Relaxed structures from a DFT study of an adlayer of Cp on Si-terminated PtSi(011) (axes b < a < c)

They can include metastable forms and reference structures, such as a clean host or a free molecule. Learned potentials proposed many of the starting structures, and made any amorphous part.

A slab (C5H5Pt48Si48), relaxed in rev-vdW-DF2 with the first 48 atoms held:
106
Lattice="13.2958 0 0 -5.9615 11.8844 0 0 0 27.5" pbc="T T F"
Si 6.135 1.099 6
Si 12.101 1.52 6
Si 1.321 4.07 6
Si 7.286 4.491 6
Si -3.494 7.041 6
Si 2.472 7.462 6
Si 4.988 10.012 6
Si -2.342 10.433 6
Pt 3.877 0.831 6.859
Pt 8.06 2.352 6.859
Pt -0.938 3.802 6.859
Pt 3.245 5.323 6.859
Pt 7.544 6.773 6.859
Pt -1.569 8.294 6.859
Pt 2.729 9.744 6.859
Pt 6.912 11.265 6.859
Pt 10.164 0.376 7.21
Pt 1.167 1.826 7.21
Pt 5.35 3.347 7.21
Pt 9.648 4.797 7.21
Pt 0.535 6.318 7.21
Pt 4.834 7.768 7.21
Pt -4.279 9.289 7.21
Pt 0.019 10.739 7.21
Si 7.906 0.108 8.069
Si 10.422 2.658 8.069
Si 3.091 3.079 8.069
Si 5.607 5.629 8.069
Si -1.723 6.051 8.069
Si 0.793 8.601 8.069
Si 6.758 9.022 8.069
Si -4.021 11.572 8.069
Si 4.608 0.151 9.099
Si 7.124 2.701 9.099
Si -0.206 3.122 9.099
Si 2.31 5.672 9.099
Si 8.275 6.093 9.099
Si -2.505 8.643 9.099
Si 3.461 9.065 9.099
Si 5.977 11.615 9.099
Pt 0.567 0.984 9.958
Pt 4.866 2.433 9.958
Pt 9.049 3.955 9.958
Pt 0.051 5.405 9.958
Pt 4.234 6.926 9.958
Pt 8.533 8.376 9.958
Pt -0.58 9.897 9.958
Pt 3.719 11.347 9.958
Pt 6.944 0.467 10.249
Pt 11.181 1.97 10.262
Pt 2.139 3.443 10.266
Pt 6.361 4.94 10.253
Pt -2.68 6.413 10.268
Pt 1.544 7.905 10.255
Pt 5.803 9.382 10.259
Pt -3.268 10.883 10.264
Si 2.844 1.3 11.121
Si 8.919 1.665 11.092
Si -1.958 4.274 11.116
Si 4.129 4.612 11.116
Si 6.513 7.24 11.124
Si -0.686 7.578 11.128
Si 1.71 10.199 11.107
Si 7.797 10.548 11.121
Si -0.429 1.227 12.279
Si 5.524 1.624 12.28
Si 8.046 4.186 12.293
Si 0.728 4.628 12.286
Si 3.247 7.165 12.295
Si 9.202 7.576 12.292
Si -1.593 10.106 12.292
Si 4.408 10.546 12.285
Pt 10.531 0.981 13.003
Pt 1.545 2.431 13.044
Pt 5.72 3.944 13.01
Pt 0.928 6.931 13.039
Pt -3.911 9.89 13.043
Pt 0.396 11.298 13.015
Pt 10.024 5.373 13.068
Pt 5.221 8.37 13.055
Pt 3.581 0.41 13.193
Pt 7.81 1.883 13.226
Pt -1.205 3.414 13.203
Pt 3.027 4.867 13.201
Pt 7.248 6.363 13.206
Pt -1.799 7.813 13.211
Pt 2.448 9.351 13.22
Pt 6.699 10.822 13.206
Si 9.82 3.119 14.093
Si 0.147 9.075 14.139
Si 2.704 11.646 14.107
Si 1.306 0.181 14.168
Si 3.815 2.705 14.156
Si -0.971 5.687 14.183
Si 4.971 6.097 14.163
Si 7.489 8.659 14.168
C 7.959 1.8 15.496
H 6.943 2.062 15.81
C 8.461 0.412 15.922
C 9.078 2.787 15.857
H 8.734 3.729 16.311
H 1.75 11.668 16.431
C 10.052 1.98 16.647
C 9.719 0.674 16.669
H 10.957 2.405 17.084
H 4.347 11.768 17.136

A slab (C5H5Pt48Si48), relaxed in rev-vdW-DF2 with the first 48 atoms held:
106
Lattice="13.2958 0 0 -5.9615 11.8844 0 0 0 27.5" pbc="T T F"
Si 6.135 1.099 6
Si 12.101 1.52 6
Si 1.321 4.07 6
Si 7.286 4.491 6
Si -3.494 7.041 6
Si 2.472 7.462 6
Si 4.988 10.012 6
Si -2.342 10.433 6
Pt 3.877 0.831 6.859
Pt 8.06 2.352 6.859
Pt -0.938 3.802 6.859
Pt 3.245 5.323 6.859
Pt 7.544 6.773 6.859
Pt -1.569 8.294 6.859
Pt 2.729 9.744 6.859
Pt 6.912 11.265 6.859
Pt 10.164 0.376 7.21
Pt 1.167 1.826 7.21
Pt 5.35 3.347 7.21
Pt 9.648 4.797 7.21
Pt 0.535 6.318 7.21
Pt 4.834 7.768 7.21
Pt -4.279 9.289 7.21
Pt 0.019 10.739 7.21
Si 7.906 0.108 8.069
Si 10.422 2.658 8.069
Si 3.091 3.079 8.069
Si 5.607 5.629 8.069
Si -1.723 6.051 8.069
Si 0.793 8.601 8.069
Si 6.758 9.022 8.069
Si -4.021 11.572 8.069
Si 4.608 0.151 9.099
Si 7.124 2.701 9.099
Si -0.206 3.122 9.099
Si 2.31 5.672 9.099
Si 8.275 6.093 9.099
Si -2.505 8.643 9.099
Si 3.461 9.065 9.099
Si 5.977 11.615 9.099
Pt 0.567 0.984 9.958
Pt 4.866 2.433 9.958
Pt 9.049 3.955 9.958
Pt 0.051 5.405 9.958
Pt 4.234 6.926 9.958
Pt 8.533 8.376 9.958
Pt -0.58 9.897 9.958
Pt 3.719 11.347 9.958
Pt 1.567 7.909 10.248
Pt 6.944 0.467 10.287
Pt 11.174 1.97 10.268
Pt 2.136 3.442 10.265
Pt 6.361 4.943 10.269
Pt -2.68 6.403 10.264
Pt 5.804 9.384 10.264
Pt -3.274 10.888 10.262
Si -0.69 7.6 11.031
Si 2.84 1.303 11.128
Si 8.942 1.642 11.13
Si -1.967 4.261 11.136
Si 4.13 4.608 11.124
Si 6.507 7.242 11.127
Si 1.709 10.217 11.118
Si 7.787 10.559 11.117
Si -0.438 1.241 12.297
Si 5.534 1.633 12.299
Si 8.046 4.183 12.296
Si 0.723 4.597 12.292
Si 3.238 7.17 12.281
Si 9.165 7.584 12.273
Si -1.604 10.167 12.274
Si 4.383 10.572 12.288
Pt 5.722 3.949 13.043
Pt 0.892 6.922 12.971
Pt 5.208 8.376 13.043
Pt -3.923 9.901 13.036
Pt 10.546 1.002 13.057
Pt 1.537 2.432 13.071
Pt 10.012 5.386 13.057
Pt -1.812 7.86 13.089
Pt 0.366 11.318 13.115
Pt 3.564 0.437 13.216
Pt 7.829 1.883 13.215
Pt 3.021 4.877 13.205
Pt 7.242 6.367 13.212
Pt 2.434 9.351 13.204
Pt 6.678 10.822 13.199
Pt -1.229 3.433 13.262
Si -1.012 5.774 14.099
Si 0.145 9.013 14.094
Si 1.282 0.161 14.179
Si 3.822 2.728 14.17
Si 9.763 3.134 14.187
Si 4.96 6.119 14.171
Si 7.474 8.665 14.165
Si 2.676 11.623 14.172
H 1.405 6.864 16.109
C 0.363 7.177 16.141
C -0.094 8.55 16.091
C -0.766 6.3 16.172
C -1.941 7.173 16.406
C -1.555 8.473 16.359
H -2.209 9.342 16.419
H -2.963 6.809 16.504
H -0.684 5.298 16.608
H 0.524 9.33 16.558

A slab (C5H5Pt48Si48), relaxed in rev-vdW-DF2 with the first 48 atoms held:
106
Lattice="13.2958 0 0 -5.9615 11.8844 0 0 0 27.5" pbc="T T F"
Si 6.135 1.099 6
Si 12.101 1.52 6
Si 1.321 4.07 6
Si 7.286 4.491 6
Si -3.494 7.041 6
Si 2.472 7.462 6
Si 4.988 10.012 6
Si -2.342 10.433 6
Pt 3.877 0.831 6.859
Pt 8.06 2.352 6.859
Pt -0.938 3.802 6.859
Pt 3.245 5.323 6.859
Pt 7.544 6.773 6.859
Pt -1.569 8.294 6.859
Pt 2.729 9.744 6.859
Pt 6.912 11.265 6.859
Pt 10.164 0.376 7.21
Pt 1.167 1.826 7.21
Pt 5.35 3.347 7.21
Pt 9.648 4.797 7.21
Pt 0.535 6.318 7.21
Pt 4.834 7.768 7.21
Pt -4.279 9.289 7.21
Pt 0.019 10.739 7.21
Si 7.906 0.108 8.069
Si 10.422 2.658 8.069
Si 3.091 3.079 8.069
Si 5.607 5.629 8.069
Si -1.723 6.051 8.069
Si 0.793 8.601 8.069
Si 6.758 9.022 8.069
Si -4.021 11.572 8.069
Si 4.608 0.151 9.099
Si 7.124 2.701 9.099
Si -0.206 3.122 9.099
Si 2.31 5.672 9.099
Si 8.275 6.093 9.099
Si -2.505 8.643 9.099
Si 3.461 9.065 9.099
Si 5.977 11.615 9.099
Pt 0.567 0.984 9.958
Pt 4.866 2.433 9.958
Pt 9.049 3.955 9.958
Pt 0.051 5.405 9.958
Pt 4.234 6.926 9.958
Pt 8.533 8.376 9.958
Pt -0.58 9.897 9.958
Pt 3.719 11.347 9.958
Pt 6.954 0.473 10.268
Pt 11.174 1.969 10.264
Pt 2.137 3.444 10.262
Pt 6.356 4.934 10.256
Pt -2.672 6.414 10.258
Pt 1.549 7.914 10.267
Pt 5.799 9.387 10.271
Pt -3.264 10.882 10.269
Si 2.846 1.304 11.125
Si 8.944 1.639 11.123
Si -1.967 4.271 11.117
Si 4.123 4.613 11.121
Si 6.515 7.235 11.094
Si -0.684 7.582 11.124
Si 1.698 10.214 11.124
Si 7.79 10.57 11.108
Si -0.427 1.242 12.28
Si 5.535 1.639 12.292
Si 8.052 4.191 12.286
Si 0.718 4.624 12.292
Si 3.234 7.168 12.286
Si 9.216 7.584 12.283
Si -1.58 10.14 12.286
Si 4.396 10.553 12.285
Pt 10.542 0.979 13.042
Pt 5.726 3.952 13.027
Pt 10.031 5.402 13.036
Pt 0.911 6.934 13.048
Pt -3.918 9.889 13.043
Pt 0.405 11.338 13.046
Pt 1.55 2.44 13.054
Pt 5.215 8.364 13.093
Pt 3.572 0.421 13.203
Pt 7.839 1.9 13.206
Pt -1.236 3.402 13.199
Pt 3.018 4.872 13.207
Pt 7.241 6.39 13.182
Pt -1.788 7.848 13.21
Pt 2.448 9.347 13.205
Pt 6.692 10.846 13.203
Si 4.95 6.11 14.123
Si 7.473 8.702 14.108
Si 1.289 0.186 14.16
Si 3.816 2.716 14.173
Si 9.779 3.143 14.161
Si -0.998 5.691 14.174
Si 0.16 9.091 14.163
Si 2.681 11.637 14.173
H 9.184 6.713 15.859
C 7.734 8.471 16.029
C 8.196 7.063 16.153
H 8.425 9.277 16.316
C 6.38 8.469 16.617
C 7.172 6.315 16.673
H 5.747 9.35 16.699
H 7.191 5.238 16.836
C 6.05 7.182 16.957
H 5.103 6.86 17.388

A slab (C5H5Pt48Si48), relaxed in rev-vdW-DF2 with the first 48 atoms held:
106
Lattice="13.2958 0 0 -5.9615 11.8844 0 0 0 27.5" pbc="T T F"
Si 6.135 1.099 6
Si 12.101 1.52 6
Si 1.321 4.07 6
Si 7.286 4.491 6
Si -3.494 7.041 6
Si 2.472 7.462 6
Si 4.988 10.012 6
Si -2.342 10.433 6
Pt 3.877 0.831 6.859
Pt 8.06 2.352 6.859
Pt -0.938 3.802 6.859
Pt 3.245 5.323 6.859
Pt 7.544 6.773 6.859
Pt -1.569 8.294 6.859
Pt 2.729 9.744 6.859
Pt 6.912 11.265 6.859
Pt 10.164 0.376 7.21
Pt 1.167 1.826 7.21
Pt 5.35 3.347 7.21
Pt 9.648 4.797 7.21
Pt 0.535 6.318 7.21
Pt 4.834 7.768 7.21
Pt -4.279 9.289 7.21
Pt 0.019 10.739 7.21
Si 7.906 0.108 8.069
Si 10.422 2.658 8.069
Si 3.091 3.079 8.069
Si 5.607 5.629 8.069
Si -1.723 6.051 8.069
Si 0.793 8.601 8.069
Si 6.758 9.022 8.069
Si -4.021 11.572 8.069
Si 4.608 0.151 9.099
Si 7.124 2.701 9.099
Si -0.206 3.122 9.099
Si 2.31 5.672 9.099
Si 8.275 6.093 9.099
Si -2.505 8.643 9.099
Si 3.461 9.065 9.099
Si 5.977 11.615 9.099
Pt 0.567 0.984 9.958
Pt 4.866 2.433 9.958
Pt 9.049 3.955 9.958
Pt 0.051 5.405 9.958
Pt 4.234 6.926 9.958
Pt 8.533 8.376 9.958
Pt -0.58 9.897 9.958
Pt 3.719 11.347 9.958
Pt 6.95 0.476 10.265
Pt 11.173 1.973 10.269
Pt 2.136 3.444 10.264
Pt 6.367 4.932 10.264
Pt -2.677 6.415 10.265
Pt 1.543 7.913 10.263
Pt 5.804 9.385 10.27
Pt -3.268 10.883 10.265
Si 2.843 1.301 11.123
Si 8.939 1.641 11.124
Si -1.975 4.274 11.121
Si 4.128 4.607 11.095
Si 6.523 7.242 11.1
Si -0.687 7.583 11.122
Si 1.691 10.218 11.12
Si 7.796 10.561 11.115
Si -0.447 1.237 12.288
Si 5.517 1.651 12.294
Si 8.028 4.205 12.286
Si 0.696 4.626 12.283
Si 3.213 7.178 12.286
Si 9.209 7.6 12.281
Si -1.583 10.146 12.292
Si 4.374 10.567 12.289
Pt 10.52 0.995 13.048
Pt 1.53 2.442 13.037
Pt 10.007 5.408 13.047
Pt 5.206 8.359 13.049
Pt 0.393 11.353 13.045
Pt 5.7 3.96 13.083
Pt 0.904 6.927 13.06
Pt -3.908 9.91 13.051
Pt 3.562 0.432 13.208
Pt 7.821 1.922 13.201
Pt -1.253 3.408 13.205
Pt 3.014 4.875 13.174
Pt 7.25 6.39 13.198
Pt -1.795 7.846 13.201
Pt 2.423 9.35 13.202
Pt 6.673 10.829 13.186
Si 4.969 6.108 14.111
Si 7.478 8.681 14.106
Si 1.282 0.186 14.18
Si 3.8 2.718 14.152
Si 9.762 3.154 14.176
Si -1.016 5.694 14.172
Si 0.141 9.094 14.172
Si 2.66 11.647 14.165
C 4.726 6.247 16.041
H 3.086 7.832 15.988
H 4.141 5.354 16.311
C 4.107 7.578 16.266
H 6.817 5.563 16.633
C 6.089 6.371 16.607
C 5.046 8.408 16.813
C 6.269 7.663 17.024
H 4.908 9.464 17.04
H 7.181 8.069 17.461

A slab (C10H10Pt48Si48), relaxed in rev-vdW-DF2 with the first 48 atoms held:
116
Lattice="13.2958 0 0 -5.9615 11.8844 0 0 0 27.5" pbc="T T F"
Si 6.135 1.099 6
Si 12.101 1.52 6
Si 1.321 4.07 6
Si 7.286 4.491 6
Si -3.494 7.041 6
Si 2.472 7.462 6
Si 4.988 10.012 6
Si -2.342 10.433 6
Pt 3.877 0.831 6.859
Pt 8.06 2.352 6.859
Pt -0.938 3.802 6.859
Pt 3.245 5.323 6.859
Pt 7.544 6.773 6.859
Pt -1.569 8.294 6.859
Pt 2.729 9.744 6.859
Pt 6.912 11.265 6.859
Pt 10.164 0.376 7.21
Pt 1.167 1.826 7.21
Pt 5.35 3.347 7.21
Pt 9.648 4.797 7.21
Pt 0.535 6.318 7.21
Pt 4.834 7.768 7.21
Pt -4.279 9.289 7.21
Pt 0.019 10.739 7.21
Si 7.906 0.108 8.069
Si 10.422 2.658 8.069
Si 3.091 3.079 8.069
Si 5.607 5.629 8.069
Si -1.723 6.051 8.069
Si 0.793 8.601 8.069
Si 6.758 9.022 8.069
Si -4.021 11.572 8.069
Si 4.608 0.151 9.099
Si 7.124 2.701 9.099
Si -0.206 3.122 9.099
Si 2.31 5.672 9.099
Si 8.275 6.093 9.099
Si -2.505 8.643 9.099
Si 3.461 9.065 9.099
Si 5.977 11.615 9.099
Pt 0.567 0.984 9.958
Pt 4.866 2.433 9.958
Pt 9.049 3.955 9.958
Pt 0.051 5.405 9.958
Pt 4.234 6.926 9.958
Pt 8.533 8.376 9.958
Pt -0.58 9.897 9.958
Pt 3.719 11.347 9.958
Pt 6.95 0.471 10.256
Pt 11.171 1.965 10.261
Pt 2.131 3.445 10.253
Pt 6.359 4.924 10.256
Pt -2.679 6.414 10.256
Pt 1.543 7.907 10.261
Pt 5.798 9.387 10.253
Pt -3.27 10.866 10.256
Si 2.87 1.289 11.091
Si 8.938 1.635 11.129
Si -1.976 4.27 11.12
Si 4.103 4.632 11.089
Si 6.537 7.231 11.091
Si -0.69 7.578 11.129
Si 1.691 10.212 11.12
Si 7.771 10.574 11.088
Si -0.463 1.247 12.279
Si 5.503 1.607 12.297
Si 8.025 4.165 12.284
Si 0.69 4.63 12.288
Si 3.204 7.189 12.279
Si 9.17 7.549 12.297
Si -1.604 10.107 12.285
Si 4.357 10.573 12.288
Pt 1.533 2.433 13.002
Pt 5.658 3.915 13.003
Pt 10.011 5.379 13.015
Pt 5.2 8.375 13.002
Pt -3.971 9.857 13.003
Pt 0.382 11.321 13.015
Pt 10.524 0.988 13.054
Pt 0.895 6.93 13.054
Pt 3.548 0.376 13.225
Pt 7.804 1.889 13.206
Pt -1.251 3.407 13.212
Pt 3.005 4.915 13.202
Pt 7.215 6.318 13.225
Pt -1.824 7.831 13.206
Pt 2.416 9.349 13.211
Pt 6.672 10.857 13.202
Si 1.269 0.212 14.101
Si 3.76 2.743 14.079
Si 4.936 6.155 14.101
Si 7.427 8.685 14.079
Si 9.754 3.131 14.176
Si -1.02 5.697 14.187
Si 0.125 9.073 14.176
Si 2.647 11.64 14.187
C 3.415 0.485 15.483
C 7.081 6.427 15.483
C 3.804 1.928 15.842
H 7.767 5.636 15.805
C 7.472 7.87 15.842
H -1.861 11.578 15.805
C 1.947 0.321 15.914
C 5.614 6.263 15.915
H 4.804 2.031 16.294
H 8.472 7.973 16.293
H 5.392 5.314 16.431
H -4.236 11.256 16.43
C 2.653 2.439 16.644
C 6.321 8.382 16.645
C 1.629 1.564 16.668
C 5.297 7.507 16.668
H 0.661 1.744 17.135
H 2.631 3.439 17.081
H 4.328 7.688 17.135
H 6.3 9.382 17.081

A slab (C10H10Pt48Si48), relaxed in rev-vdW-DF2 with the first 48 atoms held:
116
Lattice="13.2958 0 0 -5.9615 11.8844 0 0 0 27.5" pbc="T T F"
Si 6.135 1.099 6
Si 12.101 1.52 6
Si 1.321 4.07 6
Si 7.286 4.491 6
Si -3.494 7.041 6
Si 2.472 7.462 6
Si 4.988 10.012 6
Si -2.342 10.433 6
Pt 3.877 0.831 6.859
Pt 8.06 2.352 6.859
Pt -0.938 3.802 6.859
Pt 3.245 5.323 6.859
Pt 7.544 6.773 6.859
Pt -1.569 8.294 6.859
Pt 2.729 9.744 6.859
Pt 6.912 11.265 6.859
Pt 10.164 0.376 7.21
Pt 1.167 1.826 7.21
Pt 5.35 3.347 7.21
Pt 9.648 4.797 7.21
Pt 0.535 6.318 7.21
Pt 4.834 7.768 7.21
Pt -4.279 9.289 7.21
Pt 0.019 10.739 7.21
Si 7.906 0.108 8.069
Si 10.422 2.658 8.069
Si 3.091 3.079 8.069
Si 5.607 5.629 8.069
Si -1.723 6.051 8.069
Si 0.793 8.601 8.069
Si 6.758 9.022 8.069
Si -4.021 11.572 8.069
Si 4.608 0.151 9.099
Si 7.124 2.701 9.099
Si -0.206 3.122 9.099
Si 2.31 5.672 9.099
Si 8.275 6.093 9.099
Si -2.505 8.643 9.099
Si 3.461 9.065 9.099
Si 5.977 11.615 9.099
Pt 0.567 0.984 9.958
Pt 4.866 2.433 9.958
Pt 9.049 3.955 9.958
Pt 0.051 5.405 9.958
Pt 4.234 6.926 9.958
Pt 8.533 8.376 9.958
Pt -0.58 9.897 9.958
Pt 3.719 11.347 9.958
Pt 1.541 7.904 10.249
Pt 5.8 9.381 10.244
Pt -3.273 10.867 10.245
Pt 6.949 0.478 10.257
Pt 11.171 1.959 10.264
Pt 2.136 3.447 10.26
Pt 6.358 4.935 10.269
Pt -2.682 6.409 10.253
Si 2.872 1.288 11.094
Si 8.936 1.651 11.12
Si -1.981 4.267 11.129
Si 4.125 4.62 11.118
Si 6.507 7.24 11.124
Si -0.709 7.587 11.109
Si 1.726 10.208 11.089
Si 7.775 10.556 11.111
Si -0.476 1.233 12.288
Si 5.515 1.644 12.288
Si 8.037 4.204 12.29
Si 0.683 4.596 12.283
Si 3.225 7.159 12.277
Si 9.161 7.576 12.299
Si -1.62 10.137 12.282
Si 4.361 10.561 12.299
Pt 1.528 2.42 12.996
Pt 10.011 5.418 13.031
Pt 0.863 6.905 12.996
Pt 5.201 8.385 13.003
Pt -3.955 9.883 13.024
Pt 0.383 11.333 12.988
Pt 10.501 0.971 13.079
Pt 5.694 3.94 13.068
Pt 3.561 0.413 13.234
Pt 7.82 1.936 13.207
Pt -1.273 3.387 13.218
Pt 2.995 4.901 13.195
Pt 7.207 6.349 13.21
Pt -1.814 7.863 13.219
Pt 2.412 9.301 13.215
Pt 6.675 10.831 13.224
Si 1.275 0.212 14.103
Si 3.765 2.758 14.095
Si -1.012 5.695 14.134
Si 7.452 8.651 14.147
Si 0.131 9.114 14.102
Si 2.603 11.656 14.089
Si 9.749 3.17 14.192
Si 4.929 6.129 14.172
C 3.405 0.511 15.503
C 2.289 9.387 15.474
H 2.993 8.606 15.781
C 2.654 10.834 15.847
H -1.861 11.615 15.823
C 1.938 0.33 15.921
C 3.778 1.956 15.865
C 0.833 9.189 15.916
H 4.769 2.074 16.331
H 3.656 10.953 16.288
H 0.624 8.217 16.393
H -4.246 11.263 16.432
C 2.609 2.462 16.643
C 1.595 1.573 16.66
C 0.511 10.399 16.718
C 1.51 11.304 16.683
H 0.618 1.746 17.113
H 2.57 3.466 17.069
H 7.447 0.403 17.156
H -0.434 10.53 17.246

A slab (C10H10Pt48Si48), relaxed in rev-vdW-DF2 with the first 48 atoms held:
116
Lattice="13.2958 0 0 -5.9615 11.8844 0 0 0 27.5" pbc="T T F"
Si 6.135 1.099 6
Si 12.101 1.52 6
Si 1.321 4.07 6
Si 7.286 4.491 6
Si -3.494 7.041 6
Si 2.472 7.462 6
Si 4.988 10.012 6
Si -2.342 10.433 6
Pt 3.877 0.831 6.859
Pt 8.06 2.352 6.859
Pt -0.938 3.802 6.859
Pt 3.245 5.323 6.859
Pt 7.544 6.773 6.859
Pt -1.569 8.294 6.859
Pt 2.729 9.744 6.859
Pt 6.912 11.265 6.859
Pt 10.164 0.376 7.21
Pt 1.167 1.826 7.21
Pt 5.35 3.347 7.21
Pt 9.648 4.797 7.21
Pt 0.535 6.318 7.21
Pt 4.834 7.768 7.21
Pt -4.279 9.289 7.21
Pt 0.019 10.739 7.21
Si 7.906 0.108 8.069
Si 10.422 2.658 8.069
Si 3.091 3.079 8.069
Si 5.607 5.629 8.069
Si -1.723 6.051 8.069
Si 0.793 8.601 8.069
Si 6.758 9.022 8.069
Si -4.021 11.572 8.069
Si 4.608 0.151 9.099
Si 7.124 2.701 9.099
Si -0.206 3.122 9.099
Si 2.31 5.672 9.099
Si 8.275 6.093 9.099
Si -2.505 8.643 9.099
Si 3.461 9.065 9.099
Si 5.977 11.615 9.099
Pt 0.567 0.984 9.958
Pt 4.866 2.433 9.958
Pt 9.049 3.955 9.958
Pt 0.051 5.405 9.958
Pt 4.234 6.926 9.958
Pt 8.533 8.376 9.958
Pt -0.58 9.897 9.958
Pt 3.719 11.347 9.958
Pt 6.945 0.467 10.247
Pt 6.359 4.929 10.241
Pt 11.177 1.97 10.261
Pt 2.135 3.438 10.257
Pt -2.682 6.413 10.259
Pt 1.541 7.901 10.25
Pt 5.803 9.387 10.262
Pt -3.268 10.877 10.267
Si 2.841 1.297 11.129
Si 8.916 1.664 11.099
Si -1.96 4.277 11.111
Si 4.111 4.615 11.103
Si 6.548 7.228 11.094
Si -0.69 7.578 11.133
Si 1.701 10.199 11.107
Si 7.796 10.559 11.121
Si -0.422 1.237 12.276
Si 5.499 1.606 12.288
Si 8.028 4.167 12.29
Si 0.712 4.64 12.291
Si 3.217 7.177 12.284
Si 9.191 7.569 12.296
Si -1.603 10.102 12.298
Si 4.402 10.551 12.273
Pt 10.532 0.979 12.995
Pt 1.54 2.453 13.034
Pt 5.674 3.931 12.981
Pt 10.014 5.369 13.038
Pt 0.917 6.936 13.049
Pt 5.211 8.364 13.008
Pt 0.391 11.297 13.008
Pt -3.933 9.873 13.067
Pt 3.554 0.388 13.203
Pt 7.792 1.884 13.233
Pt -1.213 3.411 13.197
Pt 3.019 4.888 13.218
Pt 7.237 6.336 13.232
Pt -1.809 7.812 13.218
Pt 2.443 9.358 13.223
Pt 6.694 10.854 13.211
Si 3.803 2.697 14.131
Si 9.814 3.113 14.08
Si 4.955 6.14 14.1
Si 7.44 8.689 14.092
Si 0.138 9.079 14.148
Si 2.706 11.65 14.096
Si 1.289 0.204 14.187
Si -0.995 5.684 14.192
C 7.962 1.801 15.494
C 7.089 6.435 15.499
H 6.955 2.069 15.833
H 7.783 5.66 15.838
C 8.458 0.406 15.913
C 9.097 2.777 15.852
C 5.622 6.252 15.917
C 7.46 7.883 15.858
H 8.765 3.713 16.329
H 8.451 8.003 16.324
H 5.399 5.301 16.429
H 1.742 11.664 16.416
C 10.066 1.958 16.64
C 6.293 8.383 16.643
C 9.716 0.656 16.663
C 5.281 7.493 16.662
H 10.978 2.372 17.071
H 4.306 7.661 17.122
H 6.259 9.384 17.076
H 4.338 11.744 17.128

A slab (C10H10Pt48Si48), relaxed in rev-vdW-DF2 with the first 48 atoms held:
116
Lattice="13.2958 0 0 -5.9615 11.8844 0 0 0 27.5" pbc="T T F"
Si 6.135 1.099 6
Si 12.101 1.52 6
Si 1.321 4.07 6
Si 7.286 4.491 6
Si -3.494 7.041 6
Si 2.472 7.462 6
Si 4.988 10.012 6
Si -2.342 10.433 6
Pt 3.877 0.831 6.859
Pt 8.06 2.352 6.859
Pt -0.938 3.802 6.859
Pt 3.245 5.323 6.859
Pt 7.544 6.773 6.859
Pt -1.569 8.294 6.859
Pt 2.729 9.744 6.859
Pt 6.912 11.265 6.859
Pt 10.164 0.376 7.21
Pt 1.167 1.826 7.21
Pt 5.35 3.347 7.21
Pt 9.648 4.797 7.21
Pt 0.535 6.318 7.21
Pt 4.834 7.768 7.21
Pt -4.279 9.289 7.21
Pt 0.019 10.739 7.21
Si 7.906 0.108 8.069
Si 10.422 2.658 8.069
Si 3.091 3.079 8.069
Si 5.607 5.629 8.069
Si -1.723 6.051 8.069
Si 0.793 8.601 8.069
Si 6.758 9.022 8.069
Si -4.021 11.572 8.069
Si 4.608 0.151 9.099
Si 7.124 2.701 9.099
Si -0.206 3.122 9.099
Si 2.31 5.672 9.099
Si 8.275 6.093 9.099
Si -2.505 8.643 9.099
Si 3.461 9.065 9.099
Si 5.977 11.615 9.099
Pt 0.567 0.984 9.958
Pt 4.866 2.433 9.958
Pt 9.049 3.955 9.958
Pt 0.051 5.405 9.958
Pt 4.234 6.926 9.958
Pt 8.533 8.376 9.958
Pt -0.58 9.897 9.958
Pt 3.719 11.347 9.958
Pt 1.564 7.906 10.244
Pt 6.944 0.465 10.283
Pt 11.173 1.969 10.268
Pt 2.13 3.436 10.253
Pt 6.358 4.934 10.252
Pt -2.68 6.403 10.254
Pt 5.802 9.387 10.259
Pt -3.274 10.882 10.267
Si -0.694 7.6 11.04
Si 2.834 1.3 11.136
Si 8.94 1.641 11.129
Si -1.969 4.261 11.129
Si 4.111 4.609 11.11
Si 6.543 7.231 11.1
Si 1.7 10.218 11.123
Si 7.784 10.569 11.111
Si -0.434 1.25 12.294
Si 5.503 1.612 12.306
Si 8.036 4.167 12.29
Si 0.712 4.609 12.298
Si 3.215 7.18 12.278
Si 9.152 7.576 12.28
Si -1.62 10.163 12.282
Si 4.372 10.575 12.28
Pt 5.69 3.929 13.013
Pt 10.006 5.378 13.024
Pt 0.888 6.931 12.97
Pt 5.206 8.369 12.993
Pt 10.543 1.002 13.053
Pt 1.527 2.45 13.061
Pt -1.827 7.859 13.1
Pt -3.952 9.885 13.061
Pt 0.354 11.32 13.108
Pt 3.53 0.415 13.227
Pt 7.81 1.88 13.206
Pt 3.02 4.888 13.224
Pt 7.238 6.338 13.243
Pt 2.422 9.357 13.212
Pt 6.668 10.854 13.194
Pt -1.24 3.432 13.257
Si 3.81 2.718 14.148
Si -1.027 5.77 14.097
Si 4.949 6.154 14.097
Si 7.424 8.697 14.091
Si 0.126 9.014 14.104
Si 1.261 0.181 14.206
Si 9.751 3.127 14.175
Si 2.67 11.632 14.171
C 7.078 6.454 15.504
H 7.769 5.674 15.843
C 5.608 6.267 15.919
C 7.437 7.907 15.863
H 1.456 6.824 16.016
C -0.713 6.24 16.135
C 0.415 7.133 16.089
C -0.051 8.503 16.104
H 8.422 8.038 16.337
H 5.39 5.311 16.424
C -1.496 8.406 16.445
C -1.873 7.105 16.469
H -0.599 5.24 16.57
H -2.885 6.727 16.61
C 6.266 8.402 16.647
H -2.148 9.271 16.564
H 0.584 9.273 16.566
C 5.262 7.504 16.667
H 4.288 7.667 17.131
H 6.223 9.404 17.077
